Relaxed structures from a DFT study of interstitial Rh in Al2O3 (R-3c)

They can include metastable forms, forms that only their symmetry keeps from distorting, and reference structures, such as a clean host or a free molecule. Many lattices were held, and may come from another functional. Learned potentials proposed many of the starting structures, and made any amorphous part.

A supercell with the defect (76 Al, 114 O and 1 Rh atoms, charge -1), relaxed in r2SCAN:
191
Lattice="4.7596 10.9917 -4.3321 7.1393 -9.6178 -4.3321 -11.8989 -1.374 -4.3321" pbc="T T T"
Al -0.001 -0.003 -11.052
Al -0.018 -2.738 -10.566
Al 2.378 1.37 -10.582
Al -2.383 1.373 -10.537
O -0.919 -4.138 -9.753
O -3.106 5.392 -9.752
O -3.112 -5.388 -9.746
O -3.111 -2.872 -9.735
O 1.647 -2.862 -9.748
O -0.734 -1.257 -9.722
O 4.024 -1.259 -9.749
O -3.299 -0.003 -9.719
O 1.461 0.007 -9.741
O 6.195 -0.008 -9.742
O -0.73 1.267 -9.724
O 4.025 1.263 -9.742
O -3.105 2.88 -9.734
O 1.647 2.858 -9.745
O -0.916 4.14 -9.748
O 8.6 1.296 -9.471
Al -4.757 -5.49 -8.908
Al -0.004 -5.498 -8.911
Al 2.383 -1.373 -8.903
Al 7.148 -1.367 -8.903
Al 4.758 2.741 -8.904
Al -4.771 2.75 -8.928
Al -0.004 2.757 -8.91
Al -2.377 6.87 -8.908
Al -2.39 -1.4 -8.811
Al -4.76 -8.225 -8.407
Al -2.379 -4.126 -8.422
Al 2.378 -4.112 -8.427
Al -4.765 -0.005 -8.427
Al 0.005 -0.011 -8.412
Al 4.76 -0.002 -8.419
Al 9.534 0.007 -8.441
Al -2.395 4.14 -8.431
Al 2.379 4.092 -8.421
Al -4.747 8.24 -8.402
O -3.832 -9.615 -7.565
O -1.655 -8.352 -7.577
O -4.027 -6.752 -7.575
O 0.714 -6.749 -7.581
O -6.21 -5.489 -7.577
O -1.463 -5.508 -7.585
O 3.292 -5.471 -7.579
O 0.735 -4.251 -7.6
O -4.025 -4.232 -7.568
O 5.494 -4.173 -7.598
O -1.641 -2.676 -7.613
O -6.395 -2.637 -7.582
O 3.119 -2.635 -7.587
O 7.878 -2.642 -7.59
O -3.857 -1.366 -7.597
O 0.958 -1.39 -7.623
O 5.683 -1.368 -7.581
O 10.437 -1.387 -7.552
O -6.415 -0.108 -7.581
O 3.115 -0.112 -7.575
O -4.057 1.534 -7.644
O 0.727 1.487 -7.585
O 5.497 1.482 -7.584
O 3.301 2.724 -7.581
O -6.234 2.754 -7.586
O -1.465 2.768 -7.614
O -4.052 4.042 -7.604
O 0.724 4.008 -7.587
O 5.48 4.004 -7.582
O 3.106 5.541 -7.569
O -6.413 5.594 -7.58
O -1.654 5.614 -7.587
O -3.836 6.87 -7.581
O 0.926 6.857 -7.588
O -1.668 8.129 -7.584
O -4.025 9.731 -7.57
O -6.409 -8.337 -7.538
O -1.638 -0.121 -7.549
O 7.874 -0.146 -7.548
O 10.247 1.495 -7.536
O 8.044 2.805 -7.496
O -6.387 8.125 -7.54
Al -2.407 1.387 -6.867
Al 0 -2.776 -6.819
Al -7.134 -6.859 -6.731
Al -2.381 -6.869 -6.737
Al 2.368 -6.852 -6.735
Al -4.718 -2.714 -6.749
Al 4.761 -2.727 -6.739
Al 9.518 -2.749 -6.728
Al -7.151 1.374 -6.74
Al 2.368 1.357 -6.733
Al 7.149 1.366 -6.736
Al -4.767 5.509 -6.739
Al -0.004 5.498 -6.744
Al 4.765 5.482 -6.741
Al -2.38 9.625 -6.733
Al -4.755 -5.483 -6.261
Al -0.002 -5.514 -6.262
Al 4.775 -5.484 -6.265
Al -7.132 -1.375 -6.264
Al 7.153 -1.369 -6.252
Al -9.53 2.745 -6.258
Al 4.755 2.733 -6.259
Al -4.794 2.775 -6.291
Al -0.001 2.753 -6.269
Al -2.377 6.888 -6.262
Al 7.138 6.862 -6.262
Al 2.381 -9.621 -6.225
Al 2.365 -1.384 -6.249
Al 2.399 6.803 -6.247
Al -2.291 -1.248 -5.945
O -0.521 -1.585 -5.574
O -3.297 0.277 -5.586
O -0.959 1.399 -5.479
O -3.132 2.766 -5.49
O 1.662 8.341 -5.457
O 1.636 -8.12 -5.412
O -0.927 -6.886 -5.417
O 3.834 -6.849 -5.395
O -3.108 -5.614 -5.417
O 1.65 -5.614 -5.415
O 6.417 -5.591 -5.413
O -0.715 -4.059 -5.426
O -5.476 -4.002 -5.411
O 4.059 -4.011 -5.414
O -8.043 -2.757 -5.418
O 1.529 -2.803 -5.422
O -3.273 -2.721 -5.379
O 6.228 -2.738 -5.412
O -10.18 -1.503 -5.377
O -5.497 -1.483 -5.417
O 4.035 -1.486 -5.415
O -7.873 0.109 -5.417
O 1.636 0.105 -5.41
O 6.403 0.113 -5.421
O -10.432 1.376 -5.404
O -5.723 1.405 -5.432
O 3.837 1.362 -5.414
O -7.887 2.64 -5.414
O 1.649 2.637 -5.431
O 6.394 2.632 -5.417
O -5.496 4.242 -5.424
O 4.029 4.213 -5.411
O -0.726 4.257 -5.438
O -3.308 5.531 -5.423
O 1.459 5.478 -5.41
O 6.216 5.487 -5.427
O 4.037 6.72 -5.398
O -0.721 6.771 -5.428
O 6.429 8.342 -5.403
O 6.434 -8.083 -5.298
O 3.901 9.542 -5.298
Al -2.358 -4.159 -4.579
Al 2.416 -4.144 -4.578
Al -9.508 0.015 -4.555
Al -4.82 0.026 -4.575
Al 4.768 -0.007 -4.574
Al 2.379 4.1 -4.567
Al -2.37 4.21 -4.577
Al 4.715 -8.214 -4.454
Al -0.073 0.001 -4.513
Al 4.781 8.191 -4.526
Al -2.489 1.538 -4.343
Al 0.056 -2.779 -4.154
Al 2.365 -6.867 -4.084
Al -4.788 -2.763 -4.101
Al 4.779 -2.744 -4.095
O -1.79 -0.669 -4.073
Al -7.153 1.389 -4.092
Al 2.395 1.355 -4.105
Al 0.012 5.5 -4.09
Al 4.745 5.479 -4.091
O 0.942 -4.141 -3.25
O -6.252 0.011 -3.251
O -4.123 1.31 -3.304
O 3.115 2.855 -3.257
O -1.642 2.999 -3.297
O 0.924 4.117 -3.251
O 3.117 -5.385 -3.247
O -1.584 -3.026 -3.249
O 3.135 -2.874 -3.245
O -4.134 -1.29 -3.229
O 0.747 -1.297 -3.232
O 3.318 -0.019 -3.25
O 0.813 1.276 -3.246
O 3.101 5.377 -3.246
Al -2.424 -1.593 -2.599
Rh -1.835 0.575 -2.508
Al 2.428 -1.406 -2.413
Al 0.006 2.716 -2.43
Al 0.126 -0.146 -1.817
